Relaxed crystal structures

AgZnF3 (P4/mmm), relaxed in r2SCAN+U:
{"group": "P4/mmm", "cell": {"a": 3.068, "c": 6.513}, "sites": [["Ag", "1a", 0, 0, 0], ["Zn", "1d", 0.5, 0.5, 0.5], ["F", "1b", 0, 0, 0.5], ["F", "2h", 0.5, 0.5, 0.2121]]}

AgCoF3 (C2/c), relaxed in r2SCAN+U:
{"group": "C2/c", "cell": {"a": 9.61, "b": 5.655, "c": 5.529, "beta": 123.54}, "sites": [["Ag", "4e", 0, 0.2462, 0.25], ["Co", "4c", 0.25, 0.25, 0], ["F", "4e", 0, 0.8158, 0.25], ["F", "8f", 0.2191, 0.4473, 0.6655]]}

CoF2 (P-3m1), relaxed in r2SCAN+U:
{"group": "P-3m1", "cell": {"a": 3.162, "c": 4.368}, "sites": [["Co", "1a", 0, 0, 0], ["F", "2d", "1/3", "2/3", 0.216]]}

NaCoF3 (P21/m), relaxed in r2SCAN+U:
{"group": "P2_1/m", "cell": {"a": 3.038, "b": 7.425, "c": 5.257, "beta": 106.42}, "sites": [["Na", "2e", 0.248, 0.25, 0.506], ["Co", "2a", 0, 0, 0], ["F", "2e", 0.9095, 0.25, 0.843], ["F", "4f", 0.37, 0.5606, 0.7376]]}
